Relaxed crystal structures

S (R-3), relaxed in optB86b-vdW:
{"group": "R-3", "cell": {"a": 10.639, "c": 4.18}, "sites": [["S", "18f", 0.0422, 0.1943, 0.1086]]}

SO2 (Aea2), relaxed in optB86b-vdW:
{"group": "Aea2", "cell": {"a": 5.978, "b": 5.816, "c": 6.071}, "sites": [["S", "4a", 0, 0, 0], ["O", "8b", 0.141, 0.1558, 0.1268]]}

SOF2 (P212121), relaxed in optB86b-vdW:
{"group": "P2_12_12_1", "cell": {"a": 6.762, "b": 8.266, "c": 4.696}, "sites": [["S", "4a", 0.9742, 0.1555, 0.244], ["O", "4a", 0.1558, 0.1054, 0.3746], ["F", "4a", 0.037, 0.2582, 0.9599], ["F", "4a", 0.8994, 1, 0.0522]]}

SF6 (Im-3m), relaxed in optB86b-vdW:
{"group": "Im-3m", "cell": {"a": 5.824}, "sites": [["S", "2a", 0, 0, 0], ["F", "12e", 0.2733, 0, 0]]}

(SF3)(BF4) (R3), relaxed in optB86b-vdW:
{"group": "R3", "cell": {"a": 5.245, "c": 17.945}, "sites": [["S", "3a", 0, 0, 0], ["F", "9b", 0.0494, 0.2749, 0.0451], ["B", "3a", 0, 0, 0.5695], ["F", "3a", 0, 0, 0.4931], ["F", "9b", 0.2671, 0.2405, 0.5982]]}

(SF3)(BF4) (F23), relaxed in optB86b-vdW:
{"group": "F23", "cell": {"a": 14.191}, "sites": [["S", "16e", 0.1193, 0.1193, 0.1193], ["B", "16e", 0.8774, 0.8774, 0.8774], ["F", "16e", 0.8228, 0.8228, 0.8228], ["F", "48h", 0.1701, 0.094, 0.9627], ["F", "48h", 0.0949, 0.1386, 0.2253]]}

(SF3)(BF4) (P213), relaxed in optB86b-vdW:
{"group": "P2_13", "cell": {"a": 7.931}, "sites": [["S", "4a", 0.1282, 0.1282, 0.1282], ["B", "4a", 0.7784, 0.7784, 0.7784], ["F", "4a", 0.878, 0.878, 0.878], ["F", "12b", 0.8269, 0.1221, 0.1703], ["F", "12b", 0.3236, 0.1308, 0.107]]}

(SF3)(BF4) (R3), relaxed in optB86b-vdW:
{"group": "R3", "cell": {"a": 5.205, "c": 19.288}, "sites": [["S", "3a", 0, 0, 0], ["F", "9b", 0.9445, 0.72, 0.0418], ["B", "3a", 0, 0, 0.242], ["F", "3a", 0, 0, 0.171], ["F", "9b", 0.7315, 0.7576, 0.2688]]}

GeS2F12 (Pnnm), relaxed in optB86b-vdW:
{"group": "Pnnm", "cell": {"a": 9.395, "b": 7.487, "c": 6.016}, "sites": [["Ge", "2a", 0, 0, 0], ["S", "4g", 0.2567, 0.4176, 0], ["F", "4g", 0.3186, 0.6119, 0], ["F", "8h", 0.1478, 0.4522, 0.1925], ["F", "4g", 0.1639, 0.1313, 0], ["F", "8h", 0.0757, 0.8557, 0.2137]]}
